Relaxed structures: Pnma Sb2S3(100) on Fm-3m K2PdCl6(110)

3 cells of Sb2S3(100) on 2 of K2PdCl6(110), with [01-1] along [1-1-2]; the film is strained by +2.3% and −1.0% in the plane and −0.4% along its normal. The learned potential PET-MAD placed the film on the substrate, for up to three pairs of terminations. DFT then relaxed up to 6 Å on each side of the interface, with the rest of the substrate held and the rest of the film rigid, and the same atoms of each slab alone.

The interface (84 Cl, 28 K, 14 Pd, 72 S and 48 Sb atoms), relaxed in r2SCAN+rVV10:
246
Lattice="6.8025 9.6202 0 -6.8025 9.6202 0 0 0 60.48" pbc="T T F"
Cl -5.147 9.618 6.593
Cl -1.671 9.614 6.602
Cl 1.656 9.618 6.593
Cl 5.132 9.614 6.602
Cl -0.004 2.328 8.209
Cl -0.003 7.295 8.22
Pd -0.003 9.621 8.198
Pd 6.799 9.621 8.198
Cl -0.004 11.948 8.209
Cl -0.003 16.915 8.22
K -3.403 7.41 8.381
K 3.4 7.41 8.381
K -3.402 11.838 8.383
K 3.401 11.838 8.383
Cl -1.778 4.808 9.932
Cl 1.769 4.808 9.938
Cl -5.182 9.625 9.878
Cl -1.622 9.623 9.881
Cl 1.621 9.625 9.878
Cl 5.181 9.623 9.881
Cl -1.778 14.428 9.932
Cl 1.769 14.428 9.938
K -0.001 2.396 11.62
Pd -3.402 4.81 11.603
Pd 3.4 4.81 11.603
Cl -3.402 7.13 11.625
Cl 3.401 7.13 11.625
K -0.001 7.227 11.62
K -0.001 12.016 11.62
Cl -3.404 12.111 11.63
Cl 3.398 12.111 11.63
K -0.001 16.848 11.62
Cl -1.76 4.81 13.25
Cl 1.76 4.81 13.25
Cl -1.76 14.43 13.25
Cl 1.76 14.43 13.25
Cl -5.161 9.62 13.368
Cl -1.642 9.62 13.368
Cl 1.642 9.62 13.368
Cl 5.161 9.62 13.368
Pd 0 0 15.01
Cl 0 2.322 15.01
K -3.401 7.215 15.01
K 3.401 7.215 15.01
Cl 0 7.299 15.01
Pd 0 9.62 15.01
Cl 0 11.942 15.01
K -3.401 12.025 15.01
K 3.401 12.025 15.01
Cl 0 16.919 15.01
Cl -5.161 9.62 16.652
Cl -1.642 9.62 16.652
Cl 1.642 9.62 16.652
Cl 5.161 9.62 16.652
Cl -1.76 4.81 16.77
Cl 1.76 4.81 16.77
Cl -1.76 14.43 16.77
Cl 1.76 14.43 16.77
K 0 2.405 18.411
Pd -3.401 4.81 18.411
Pd 3.401 4.81 18.411
Cl -3.401 7.132 18.411
Cl 3.401 7.132 18.411
K 0 7.215 18.411
K 0 12.025 18.411
Cl -3.401 12.109 18.411
Cl 3.401 12.109 18.411
K 0 16.835 18.411
Cl -1.76 4.81 20.053
Cl 1.76 4.81 20.053
Cl -1.76 14.43 20.053
Cl 1.76 14.43 20.053
Cl -5.161 9.62 20.171
Cl -1.642 9.62 20.171
Cl 1.642 9.62 20.171
Cl 5.161 9.62 20.171
Pd 0 0 21.813
Cl 0 2.322 21.813
K -3.401 7.215 21.813
K 3.401 7.215 21.813
Cl 0 7.299 21.813
Pd 0 9.62 21.813
Cl 0 11.942 21.813
K -3.401 12.025 21.813
K 3.401 12.025 21.813
Cl 0 16.919 21.813
Cl -5.161 9.62 23.454
Cl -1.642 9.62 23.454
Cl 1.642 9.62 23.454
Cl 5.161 9.62 23.454
Cl -1.76 4.81 23.572
Cl 1.76 4.81 23.572
Cl -1.76 14.43 23.572
Cl 1.76 14.43 23.572
K 0.019 2.405 25.179
Pd -3.394 4.813 25.22
Cl -3.362 7.139 25.174
K 0.053 7.216 25.185
K 0.028 12.029 25.163
Cl -3.431 12.071 25.152
Cl 3.373 12.117 25.204
Pd -3.4 14.391 25.222
K 0.007 16.871 25.188
Cl 3.439 7.096 25.269
Cl -1.553 9.671 26.771
Cl 1.771 4.735 26.892
Cl -1.751 4.759 26.885
Cl 1.737 9.609 26.851
Cl -1.757 14.314 26.855
Cl 1.791 14.497 26.891
Cl -5.135 9.571 27.198
Cl 5.251 10.026 27.172
K -3.217 7.391 28.318
Cl -0.362 16.829 28.346
K -3.324 11.932 28.409
Cl -0.01 7.326 28.493
K 3.314 7.448 28.538
Pd 0.032 9.661 28.482
K 3.255 11.898 28.491
Cl 0.08 11.99 28.462
Pd 0.013 19.062 28.861
Cl 0.404 2.08 29.402
Cl -1.713 9.802 29.986
Cl 1.655 9.634 30.142
Cl -5.231 8.653 30.453
Cl 5.141 9.382 30.478
S 1.232 4.361 32.109
S -1.013 7.474 32.156
S -3.376 10.828 32.245
Sb 0.951 1.8 32.766
Sb -1.208 5.024 32.791
S 2.417 7.577 32.949
Sb -3.591 8.259 32.9
S 0.064 10.779 33.042
S -2.127 13.991 32.955
S -3.895 5.605 33.904
S -6.066 8.753 33.916
S 5.13 11.916 33.951
Sb 2.627 5.329 34.091
Sb 0.3 8.484 34.096
Sb -1.953 11.758 34.192
Sb 4.511 9.086 34.742
Sb 2.256 12.3 34.78
Sb -0.038 15.494 34.768
S -0.525 5.462 35.095
S -2.732 8.759 35.117
S -5.138 11.941 35.081
S 4.595 6.728 35.827
S 2.375 9.956 35.819
S 0.051 13.173 35.831
Sb -0.758 2.903 36.144
Sb -3.083 6.1 36.181
Sb -5.34 9.331 36.208
S 5.746 9.866 36.803
S 3.402 13.169 36.818
S 1.166 16.34 36.817
S 2.324 5.139 37.84
S 0.056 8.346 37.84
S -2.211 11.553 37.84
Sb 2.59 7.759 38.48
Sb 0.323 10.965 38.48
Sb -1.944 14.172 38.48
S 1.207 1.939 38.779
S -1.06 5.145 38.779
S -3.328 8.352 38.779
S 2.894 10.348 39.583
S 0.627 13.555 39.583
S -1.641 16.762 39.583
Sb 1.084 4.255 39.859
Sb -1.184 7.461 39.859
Sb -3.451 10.668 39.859
Sb 5.868 10.06 40.477
Sb 3.6 13.266 40.477
Sb 1.333 16.473 40.477
S 1.795 7.173 40.74
S -0.473 10.38 40.74
S -2.74 13.586 40.74
S -1.064 2.754 41.564
S -3.331 5.961 41.564
S -5.599 9.168 41.564
Sb 4.378 6.556 41.848
Sb 2.111 9.762 41.848
Sb -0.157 12.969 41.848
S 4.637 9.177 42.504
S 2.369 12.384 42.504
S 0.102 15.591 42.504
S 1.236 4.369 43.523
S -1.032 7.576 43.523
S -3.299 10.783 43.523
Sb 0.973 1.753 44.182
Sb -1.294 4.96 44.182
Sb -3.562 8.167 44.182
S 2.341 7.557 44.479
S 0.073 10.764 44.479
S -2.194 13.971 44.479
S -1.599 2.366 45.295
S -3.867 5.573 45.295
S -6.135 8.779 45.295
Sb 2.462 5.243 45.554
Sb 0.194 8.45 45.554
Sb -2.073 11.656 45.554
Sb 4.487 9.064 46.174
Sb 2.219 12.271 46.174
Sb -0.048 15.478 46.174
S -0.505 5.532 46.449
S -2.773 8.739 46.449
S -5.04 11.946 46.449
S 4.618 6.75 47.255
S 2.35 9.957 47.255
S 0.083 13.164 47.255
Sb -0.811 2.939 47.559
Sb -3.078 6.146 47.559
Sb -5.346 9.353 47.559
S 5.726 9.949 48.201
S 3.458 13.156 48.201
S 1.191 16.363 48.201
S 2.293 5.105 49.203
S 0.025 8.312 49.203
S -2.242 11.519 49.203
Sb 2.586 7.72 49.859
Sb 0.319 10.926 49.859
Sb -1.949 14.133 49.859
S 1.195 1.924 50.223
S -1.073 5.131 50.223
S -3.34 8.338 50.223
S 2.85 10.309 50.935
S 0.582 13.516 50.935
S -1.685 16.723 50.935
Sb 1.133 4.286 51.261
Sb -1.135 7.493 51.261
Sb -3.402 10.7 51.261
Sb 6.011 10.145 51.922
Sb 3.743 13.351 51.922
Sb 1.476 16.558 51.922
S 1.749 7.125 52.09
S -0.518 10.331 52.09
S -2.786 13.538 52.09
S -1.042 2.751 53.098
S -3.31 5.958 53.098
S -5.577 9.165 53.098
Sb 4.408 6.608 53.208
Sb 2.14 9.815 53.208
Sb -0.127 13.022 53.208
S 4.6 9.143 53.876
S 2.332 12.35 53.876
S 0.065 15.556 53.876

The strained slab of Pnma Sb2S3(100) alone (72 S and 48 Sb atoms), relaxed in r2SCAN+rVV10:
120
Lattice="6.8025 9.6202 0 -6.8025 9.6202 0 0 0 35.84" pbc="T T F"
S 1.281 4.377 7.05
S -0.986 7.583 7.05
S -3.254 10.791 7.05
Sb 1.084 1.835 7.728
Sb -1.183 5.041 7.728
Sb -3.452 8.248 7.73
S 2.441 7.602 7.857
S 0.174 10.809 7.857
S -2.093 14.015 7.857
S -1.561 2.364 8.846
S -3.828 5.571 8.846
S -6.094 8.778 8.847
Sb 2.665 5.355 9.012
Sb 0.396 8.562 9.012
Sb -1.87 11.769 9.013
Sb 4.584 9.119 9.681
Sb 2.32 12.327 9.682
Sb 0.051 15.533 9.681
S -0.464 5.547 9.998
S -2.732 8.753 9.999
S -5.002 11.961 9.998
S 4.668 6.77 10.726
S 2.401 9.977 10.726
S 0.133 13.184 10.725
Sb -0.738 2.942 11.085
Sb -3.005 6.147 11.086
Sb -5.273 9.354 11.087
S 5.766 9.95 11.73
S 3.497 13.158 11.734
S 1.23 16.365 11.732
S 2.399 5.176 12.743
S 0.131 8.383 12.743
S -2.136 11.59 12.743
Sb 2.665 7.796 13.383
Sb 0.398 11.002 13.383
Sb -1.87 14.209 13.383
S 1.282 1.976 13.682
S -0.985 5.182 13.682
S -3.253 8.389 13.682
S 2.969 10.385 14.486
S 0.701 13.592 14.486
S -1.566 16.799 14.486
Sb 1.159 4.292 14.763
Sb -1.109 7.498 14.763
Sb -3.376 10.705 14.763
Sb 5.943 10.097 15.38
Sb 3.675 13.303 15.38
Sb 1.408 16.51 15.38
S 1.87 7.21 15.643
S -0.398 10.417 15.643
S -2.665 13.623 15.643
S -0.989 2.791 16.467
S -3.256 5.998 16.467
S -5.524 9.205 16.467
Sb 4.453 6.593 16.752
Sb 2.186 9.8 16.752
Sb -0.082 13.006 16.752
S 4.712 9.214 17.407
S 2.444 12.421 17.407
S 0.177 15.628 17.407
S 1.311 4.406 18.427
S -0.957 7.613 18.427
S -3.224 10.82 18.427
Sb 1.048 1.79 19.086
Sb -1.219 4.997 19.086
Sb -3.487 8.204 19.086
S 2.416 7.594 19.382
S 0.148 10.801 19.382
S -2.119 14.008 19.382
S -1.525 2.403 20.199
S -3.792 5.61 20.199
S -6.06 8.816 20.199
Sb 2.537 5.28 20.458
Sb 0.269 8.487 20.458
Sb -1.998 11.693 20.458
Sb 4.562 9.101 21.077
Sb 2.294 12.308 21.077
Sb 0.027 15.515 21.077
S -0.43 5.569 21.353
S -2.698 8.776 21.353
S -4.965 11.983 21.353
S 4.693 6.787 22.158
S 2.425 9.994 22.158
S 0.158 13.201 22.158
Sb -0.736 2.976 22.462
Sb -3.003 6.183 22.462
Sb -5.271 9.39 22.462
S 5.801 9.986 23.104
S 3.533 13.193 23.104
S 1.266 16.4 23.104
S 2.368 5.142 24.106
S 0.1 8.349 24.106
S -2.167 11.556 24.106
Sb 2.661 7.757 24.762
Sb 0.394 10.963 24.762
Sb -1.874 14.17 24.762
S 1.27 1.961 25.127
S -0.998 5.168 25.127
S -3.265 8.375 25.127
S 2.925 10.346 25.838
S 0.657 13.553 25.838
S -1.61 16.76 25.838
Sb 1.208 4.323 26.165
Sb -1.06 7.53 26.165
Sb -3.327 10.737 26.165
Sb 6.086 10.182 26.825
Sb 3.818 13.388 26.825
Sb 1.551 16.595 26.825
S 1.824 7.162 26.994
S -0.443 10.368 26.994
S -2.711 13.575 26.994
S -0.967 2.788 28.002
S -3.235 5.995 28.002
S -5.502 9.202 28.002
Sb 4.482 6.645 28.111
Sb 2.215 9.852 28.111
Sb -0.053 13.059 28.111
S 4.675 9.18 28.779
S 2.407 12.387 28.779
S 0.14 15.593 28.779
